Relaxed surfaces of SnZn26Te27 (F-43m)

Miller indices refer to the conventional cell with roughly a = 18.4 Å. A slab's termination, or an adsorbate's site, needn't be the most stable one. Unless it was free, the lattice is the bulk crystal's, which may come from another functional.

A (110) slab (2 Sn, 54 Te and 52 Zn atoms), relaxed in r2SCAN+rVV10 with the first 36 atoms held:
108
Lattice="12.9822 0 0 0 18.3596 0 0 0 25.1565" pbc="T T F"
Sn 0 0 11.525
Te 6.491 1.534 11.525
Te 2.433 1.721 11.525
Te 10.549 1.721 11.525
Zn 0 6.121 11.525
Zn 4.325 6.121 11.525
Zn 8.657 6.121 11.525
Te 6.491 7.646 11.525
Te 2.163 7.65 11.525
Te 10.819 7.65 11.525
Zn 0 12.239 11.525
Zn 4.327 12.24 11.525
Zn 8.655 12.24 11.525
Te 2.165 13.767 11.525
Te 6.491 13.77 11.525
Te 10.817 13.767 11.525
Zn 4.385 18.341 11.525
Zn 8.597 18.341 11.525
Zn 6.491 9.198 13.631
Zn 2.18 3.101 13.731
Zn 6.491 3.058 13.691
Zn 10.802 3.101 13.731
Te 0 4.592 13.691
Te 4.33 4.59 13.686
Te 8.652 4.59 13.686
Zn 2.163 9.18 13.688
Zn 10.819 9.18 13.688
Te 0 10.709 13.689
Te 4.327 10.711 13.687
Te 8.656 10.711 13.687
Zn 2.206 15.259 13.705
Zn 6.491 15.3 13.689
Zn 10.777 15.259 13.705
Te 4.33 16.828 13.69
Te 8.652 16.828 13.69
Te 0 16.639 13.959
Te 2.151 7.793 7.046
Te 10.831 7.793 7.046
Te 6.491 7.865 7.004
Te 2.202 13.758 6.992
Te 10.78 13.758 6.992
Te 6.491 1.635 7.082
Te 2.184 1.666 7.061
Te 10.798 1.666 7.061
Te 6.491 13.847 7.063
Zn 0 0.438 7.679
Zn 4.351 6.632 7.734
Zn 8.631 6.632 7.734
Zn 0 12.621 7.729
Zn 4.327 0.426 7.797
Zn 8.656 0.426 7.797
Zn 0 6.568 7.78
Zn 4.353 12.587 7.752
Zn 8.629 12.587 7.752
Te 0 16.587 8.972
Zn 2.199 15.149 9.226
Zn 10.784 15.149 9.226
Zn 6.491 3.029 9.306
Zn 2.212 3.092 9.256
Zn 10.77 3.092 9.256
Zn 2.156 9.123 9.309
Zn 6.491 9.12 9.31
Zn 10.826 9.123 9.309
Zn 6.491 15.232 9.296
Te 0 4.556 9.403
Te 4.364 4.627 9.355
Te 8.618 4.627 9.355
Te 4.329 10.642 9.437
Te 8.653 10.642 9.437
Te 0 10.663 9.418
Te 4.316 16.762 9.403
Te 8.666 16.762 9.403
Te 2.152 1.475 15.82
Te 6.491 1.486 15.81
Te 10.83 1.475 15.82
Te 2.175 7.609 15.808
Te 10.808 7.609 15.808
Te 6.491 7.658 15.765
Te 2.202 13.676 15.831
Te 6.491 13.715 15.808
Te 10.78 13.676 15.831
Zn 0 6.088 15.906
Zn 4.367 6.085 15.877
Zn 8.615 6.085 15.877
Zn 4.372 12.128 15.927
Zn 8.61 12.128 15.927
Zn 0 12.188 15.908
Zn 4.326 18.305 15.914
Zn 8.657 18.305 15.914
Zn 0 18.28 16.063
Zn 2.168 3.507 17.422
Zn 6.491 3.507 17.421
Zn 10.814 3.507 17.422
Zn 2.153 15.693 17.45
Zn 6.491 15.724 17.432
Zn 10.829 15.693 17.45
Zn 2.156 9.601 17.461
Zn 10.826 9.601 17.461
Te 0 4.708 18.143
Te 4.333 4.726 18.132
Te 8.65 4.726 18.132
Te 4.321 16.928 18.145
Te 8.661 16.928 18.145
Te 0 10.824 18.159
Te 4.332 10.793 18.173
Te 8.651 10.793 18.173
Te 0 16.872 18.276
Sn 6.491 8.824 18.443

A (331) slab (3 Sn, 81 Te and 78 Zn atoms), relaxed in r2SCAN+rVV10 with the first 54 atoms held:
162
Lattice="12.9822 0 0 6.4911 28.294 0 0 0 25.918" pbc="T T F"
Te 4.326 5.954 11.355
Te 8.656 5.954 11.355
Te 12.982 5.957 11.355
Te 6.491 15.391 11.356
Te 10.821 15.387 11.352
Te 15.143 15.387 11.352
Te 8.652 24.82 11.357
Te 12.982 24.821 11.353
Te 17.312 24.82 11.357
Zn 2.164 4.467 11.706
Zn 6.491 4.466 11.706
Zn 10.818 4.467 11.706
Zn 4.311 13.948 11.737
Zn 8.671 13.948 11.737
Zn 12.982 13.898 11.708
Zn 6.491 23.328 11.704
Zn 10.802 23.36 11.656
Zn 15.162 23.36 11.656
Te 12.982 18.615 12.54
Te 4.328 0 12.759
Te 8.654 0 12.759
Te 10.821 9.43 12.76
Te 15.143 9.43 12.76
Te 4.33 18.861 12.758
Te 8.652 18.861 12.758
Te 6.491 28.29 12.76
Zn 4.286 7.906 13.135
Zn 8.697 7.906 13.135
Zn 12.982 7.942 13.11
Te 6.491 9.308 13.065
Zn 10.777 17.33 13.103
Zn 15.188 17.33 13.103
Zn 6.491 17.374 13.109
Zn 8.657 26.806 13.109
Zn 12.982 26.806 13.109
Zn 17.307 26.806 13.109
Te 10.549 22.523 14.119
Te 15.415 22.523 14.119
Te 2.165 3.475 14.16
Te 6.491 3.474 14.162
Te 10.818 3.475 14.16
Te 4.327 12.908 14.165
Te 8.656 12.908 14.165
Te 12.982 12.906 14.163
Te 6.491 22.341 14.162
Zn 4.328 1.985 14.513
Zn 8.654 1.985 14.513
Zn 12.982 1.99 14.453
Zn 10.819 11.417 14.514
Zn 15.145 11.417 14.514
Zn 8.597 20.831 14.518
Sn 12.982 20.848 14.514
Zn 17.368 20.831 14.518
Zn 6.491 11.448 14.566
Te 4.295 4.881 7.021
Te 8.688 4.881 7.021
Te 6.491 14.506 7.042
Te 10.846 14.509 7.026
Te 15.119 14.509 7.026
Te 12.982 5.013 7.081
Te 8.649 23.922 7.083
Te 12.982 23.913 7.076
Te 17.315 23.922 7.083
Te 6.491 8.166 7.784
Zn 2.132 3.968 8.027
Zn 6.491 3.976 7.993
Zn 10.85 3.968 8.027
Zn 12.982 13.498 8.013
Zn 4.306 13.559 7.973
Zn 8.676 13.559 7.973
Zn 6.491 22.933 8.034
Zn 10.814 22.94 8.022
Zn 15.151 22.94 8.022
Te 12.982 17.901 8.343
Te 2.18 8.448 8.401
Te 10.802 8.448 8.401
Te 4.332 17.921 8.403
Te 8.651 17.921 8.403
Te 10.815 27.347 8.41
Te 15.15 27.347 8.41
Te 6.491 27.364 8.393
Zn 4.31 6.938 8.694
Zn 8.672 6.938 8.694
Zn 12.982 7.033 8.809
Zn 6.491 16.498 8.81
Zn 10.811 16.504 8.783
Zn 15.154 16.504 8.783
Zn 8.644 25.937 8.824
Zn 12.982 25.933 8.806
Zn 17.321 25.937 8.824
Sn 6.491 9.972 9.996
Te 4.25 11.942 10.019
Te 8.733 11.942 10.019
Te 12.982 11.858 10.045
Zn 12.982 19.802 10.027
Te 2.161 2.409 10.099
Te 6.491 2.42 10.082
Te 10.821 2.409 10.099
Zn 10.83 10.308 10.15
Zn 15.134 10.308 10.15
Te 6.491 21.291 10.062
Te 10.81 21.293 10.051
Te 15.155 21.293 10.051
Zn 4.332 0.885 10.17
Zn 8.65 0.885 10.17
Zn 12.982 0.88 10.172
Zn 8.648 19.751 10.174
Zn 17.316 19.751 10.174
Te 6.491 16.232 15.528
Te 4.287 6.8 15.598
Te 8.695 6.8 15.598
Te 12.982 6.844 15.561
Te 10.839 16.319 15.559
Te 15.125 16.319 15.559
Te 8.65 25.731 15.596
Te 12.982 25.716 15.567
Te 17.314 25.731 15.596
Zn 2.113 5.313 16.02
Zn 10.869 5.313 16.02
Zn 6.491 5.366 15.986
Zn 4.297 14.82 15.975
Zn 8.685 14.82 15.975
Zn 12.982 14.818 15.956
Zn 6.491 24.223 16.017
Zn 10.813 24.267 16.092
Zn 15.151 24.267 16.092
Zn 4.362 9.069 16.699
Zn 8.62 9.069 16.699
Zn 12.982 9.083 16.718
Zn 6.491 18.468 16.701
Zn 12.982 27.95 16.733
Zn 8.615 27.962 16.754
Zn 17.35 27.962 16.754
Te 12.982 1.098 17.01
Te 8.73 19.711 17.011
Te 17.234 19.711 17.011
Te 4.318 1.005 17.095
Te 8.665 1.005 17.095
Te 10.804 10.414 17.071
Te 15.16 10.414 17.071
Zn 11.02 18.335 17.128
Zn 14.944 18.335 17.128
Te 6.491 10.436 17.187
Zn 12.982 21.368 17.353
Zn 8.666 22.1 18.043
Zn 17.298 22.1 18.043
Zn 10.824 12.798 18.109
Zn 15.14 12.798 18.109
Zn 4.328 3.371 18.187
Zn 8.654 3.371 18.187
Zn 6.491 12.831 18.184
Te 11.037 22.995 18.329
Te 14.927 22.995 18.329
Te 4.308 14.117 18.537
Te 8.674 14.117 18.537
Te 12.982 14.1 18.523
Te 6.491 23.387 18.517
Te 2.144 4.658 18.577
Te 6.491 4.678 18.561
Te 10.839 4.658 18.577
Te 12.982 19.02 18.622
Sn 12.982 2.86 19.381

A (331) slab (3 Sn, 81 Te and 78 Zn atoms), relaxed in r2SCAN+rVV10 with the first 54 atoms held:
162
Lattice="12.9822 0 0 6.4911 28.294 0 0 0 25.918" pbc="T T F"
Te 4.326 5.954 11.355
Te 8.656 5.954 11.355
Te 12.982 5.957 11.355
Te 6.491 15.391 11.356
Te 10.821 15.387 11.352
Te 15.143 15.387 11.352
Te 8.652 24.82 11.357
Te 12.982 24.821 11.353
Te 17.312 24.82 11.357
Zn 2.164 4.467 11.706
Zn 6.491 4.466 11.706
Zn 10.818 4.467 11.706
Zn 4.311 13.948 11.737
Zn 8.671 13.948 11.737
Zn 12.982 13.898 11.708
Zn 6.491 23.328 11.704
Zn 10.802 23.36 11.656
Zn 15.162 23.36 11.656
Te 12.982 18.615 12.54
Te 4.328 0 12.759
Te 8.654 0 12.759
Te 10.821 9.43 12.76
Te 15.143 9.43 12.76
Te 4.33 18.861 12.758
Te 8.652 18.861 12.758
Te 6.491 28.29 12.76
Zn 4.286 7.906 13.135
Zn 8.697 7.906 13.135
Zn 12.982 7.942 13.11
Te 6.491 9.308 13.065
Zn 10.777 17.33 13.103
Zn 15.188 17.33 13.103
Zn 6.491 17.374 13.109
Zn 8.657 26.806 13.109
Zn 12.982 26.806 13.109
Zn 17.307 26.806 13.109
Te 10.549 22.523 14.119
Te 15.415 22.523 14.119
Te 2.165 3.475 14.16
Te 6.491 3.474 14.162
Te 10.818 3.475 14.16
Te 4.327 12.908 14.165
Te 8.656 12.908 14.165
Te 12.982 12.906 14.163
Te 6.491 22.341 14.162
Zn 4.328 1.985 14.513
Zn 8.654 1.985 14.513
Zn 12.982 1.99 14.453
Zn 10.819 11.417 14.514
Zn 15.145 11.417 14.514
Zn 8.597 20.831 14.518
Sn 12.982 20.848 14.514
Zn 17.368 20.831 14.518
Zn 6.491 11.448 14.566
Te 4.3 4.902 7.028
Te 8.683 4.902 7.028
Te 6.491 14.519 7.032
Te 10.851 14.518 7.021
Te 15.113 14.518 7.021
Te 12.982 5.013 7.075
Te 8.65 23.924 7.084
Te 12.982 23.915 7.077
Te 17.315 23.924 7.084
Te 6.491 8.191 7.876
Zn 2.136 3.977 8.026
Zn 6.491 3.984 8
Zn 10.847 3.977 8.026
Zn 12.982 13.499 8.01
Zn 4.306 13.574 7.955
Zn 8.676 13.574 7.955
Zn 6.491 22.935 8.034
Zn 10.814 22.94 8.023
Zn 15.15 22.94 8.023
Te 12.982 17.908 8.343
Te 2.176 8.449 8.397
Te 10.806 8.449 8.397
Te 4.33 17.923 8.405
Te 8.652 17.923 8.405
Te 10.815 27.349 8.41
Te 15.15 27.349 8.41
Te 6.491 27.366 8.393
Zn 4.298 6.94 8.723
Zn 8.685 6.94 8.723
Zn 12.982 7.028 8.808
Zn 6.491 16.505 8.812
Zn 10.814 16.509 8.787
Zn 15.15 16.509 8.787
Zn 8.643 25.937 8.827
Zn 12.982 25.933 8.81
Zn 17.321 25.937 8.827
Sn 6.491 10.047 10.037
Te 12.982 11.86 10.043
Te 4.226 11.954 10.003
Te 8.757 11.954 10.003
Zn 12.982 19.798 10.04
Te 2.162 2.413 10.096
Te 6.491 2.422 10.081
Te 10.82 2.413 10.096
Te 6.491 21.292 10.061
Te 10.811 21.294 10.051
Te 15.153 21.294 10.051
Zn 4.331 0.884 10.172
Zn 8.651 0.884 10.172
Zn 12.982 0.882 10.173
Zn 10.842 10.299 10.152
Zn 15.122 10.299 10.152
Zn 8.649 19.755 10.176
Zn 17.315 19.755 10.176
Te 6.491 16.237 15.53
Te 4.288 6.8 15.595
Te 8.694 6.8 15.595
Te 12.982 6.844 15.559
Te 10.84 16.323 15.561
Te 15.124 16.323 15.561
Te 8.652 25.733 15.596
Te 12.982 25.713 15.566
Te 17.312 25.733 15.596
Zn 2.113 5.313 16.019
Zn 10.869 5.313 16.019
Zn 6.491 5.364 15.987
Zn 4.297 14.826 15.974
Zn 8.685 14.826 15.974
Zn 12.982 14.823 15.955
Zn 6.491 24.227 16.014
Zn 10.812 24.26 16.094
Zn 15.153 24.26 16.094
Zn 4.358 9.067 16.7
Zn 8.624 9.067 16.7
Zn 12.982 9.081 16.718
Zn 6.491 18.476 16.702
Zn 12.982 27.947 16.73
Zn 8.612 27.965 16.749
Zn 17.352 27.965 16.749
Te 12.982 1.104 17.012
Te 8.732 19.715 17.012
Te 17.232 19.715 17.012
Te 4.318 1.006 17.093
Te 8.664 1.006 17.093
Te 10.805 10.413 17.071
Te 15.159 10.413 17.071
Zn 11.025 18.343 17.131
Zn 14.939 18.343 17.131
Te 6.491 10.434 17.174
Zn 12.982 21.365 17.336
Zn 8.669 22.107 18.043
Zn 17.295 22.107 18.043
Zn 10.825 12.799 18.107
Zn 15.14 12.799 18.107
Zn 4.328 3.371 18.184
Zn 8.654 3.371 18.184
Zn 6.491 12.83 18.177
Te 11.039 22.998 18.336
Te 14.925 22.998 18.336
Te 4.309 14.114 18.535
Te 8.673 14.114 18.535
Te 12.982 14.1 18.522
Te 6.491 23.39 18.513
Te 2.146 4.665 18.576
Te 6.491 4.68 18.56
Te 10.836 4.665 18.576
Te 12.982 19.019 18.632
Sn 12.982 2.869 19.382
